Relaxed surfaces of MnRhGa (P3m1)

Miller indices refer to the conventional cell with roughly a = 4.3 Å, c = 5.2 Å. A slab's termination, or an adsorbate's site, needn't be the most stable one. Unless it was free, the lattice is the bulk crystal's, which may come from another functional.

A (11-20) slab (10 Ga, 10 Mn and 10 Rh atoms, net moment 41.7 μB), relaxed in r2SCAN:
30
Lattice="5.293 0 0 0 7.4142 0 0 0 22.9012" pbc="T T F"
Ga 4.421 2.636 6.929
Mn 0.996 4.88 6.976
Mn 5.138 0.091 7.104
Ga 2.524 7.36 7.213
Rh 1.759 2.386 7.274
Rh 3.645 4.978 7.394
Mn 5.173 3.689 9.234
Mn 0.997 1.211 9.325
Ga 2.507 3.68 9.31
Rh 1.749 6.137 9.323
Ga 4.466 6.213 9.337
Rh 3.677 1.231 9.369
Mn 5.125 0.021 11.451
Rh 1.838 2.461 11.451
Ga 4.502 2.515 11.451
Mn 0.956 4.907 11.451
Rh 3.634 4.942 11.451
Ga 2.471 7.385 11.451
Rh 3.677 1.231 13.532
Mn 0.997 1.211 13.576
Ga 2.507 3.68 13.592
Rh 1.749 6.137 13.579
Ga 4.466 6.213 13.565
Mn 5.173 3.689 13.667
Rh 3.645 4.978 15.507
Rh 1.759 2.386 15.628
Ga 2.524 7.36 15.688
Mn 5.138 0.091 15.797
Mn 0.996 4.88 15.925
Ga 4.421 2.636 15.972

A (01-12) slab (10 Ga, 10 Mn and 10 Rh atoms, net moment 41.5 μB), relaxed in r2SCAN with the first 6 atoms held:
30
Lattice="4.2806 0 0 0 9.1097 0 0 0 23.2242" pbc="T T F"
Rh 2.14 0.061 11.478
Ga 0 1.534 11.541
Mn 0 4.602 11.497
Rh 2.14 6.093 11.535
Mn 2.14 2.907 11.745
Ga 0 7.461 11.746
Ga 0 4.456 7.094
Mn 0 7.737 7.088
Ga 0 1.574 7.241
Mn 2.14 5.909 7.34
Rh 2.14 3.151 7.409
Rh 2.14 0.087 7.464
Rh 0 6.169 9.325
Mn 2.14 1.614 9.426
Rh 0 3.069 9.438
Ga 2.14 7.584 9.391
Mn 0 9.047 9.476
Ga 2.14 4.475 9.573
Rh 0 3.051 13.565
Ga 2.14 4.554 13.636
Rh 0 0.019 13.7
Mn 2.14 7.643 13.671
Ga 2.14 1.383 13.948
Mn 0 5.955 13.923
Rh 2.14 3.153 15.684
Rh 2.14 6.061 15.675
Mn 0 1.649 15.892
Ga 0 7.55 15.957
Mn 2.14 8.932 16.116
Ga 0 4.429 16.166

A (0001) slab (4 Ga, 4 Mn and 4 Rh atoms, net moment 16.4 μB), relaxed in r2SCAN with the first 6 atoms held:
12
Lattice="4.2806 0 0 -2.1403 3.7071 0 0 0 23.7399" pbc="T T F"
Rh 0 2.471 9.841
Ga 2.14 1.236 10.645
Mn 0 0 11.277
Mn 0 2.471 12.463
Rh 2.14 1.236 13.299
Ga 0 0 13.921
Mn 0 2.471 7.13
Rh 2.14 1.236 8.163
Ga 0 0 8.431
Rh 0 2.471 15.132
Ga 2.14 1.236 15.91
Mn 0 0 16.515

A (01-11) slab (8 Ga, 8 Mn and 8 Rh atoms, net moment 33.1 μB), relaxed in r2SCAN with the first 10 atoms held:
24
Lattice="4.2806 0 0 -2.1403 6.4621 0 0 0 26.154" pbc="T T F"
Rh 2.14 5.045 10.739
Ga 0 6.264 11.394
Rh 0 1.504 11.711
Ga 2.14 2.871 12.262
Mn 0 4.098 12.911
Mn 2.14 5.778 13.243
Rh 2.14 0.71 13.775
Ga 0 1.929 14.43
Rh 2.14 3.63 14.747
Ga 0 4.998 15.298
Mn 2.14 1.453 7.199
Rh 0 2.903 7.974
Ga 2.14 4.335 8.184
Rh 0 5.804 8.834
Ga 0 0.618 8.97
Mn 2.14 2.004 9.797
Mn 0 3.645 10.292
Mn 2.14 6.271 15.943
Mn 2.14 1.469 16.246
Rh 0 2.825 16.927
Ga 2.14 4.139 17.477
Rh 0 5.76 17.65
Ga 0 0.528 18.426
Mn 2.14 1.863 18.828
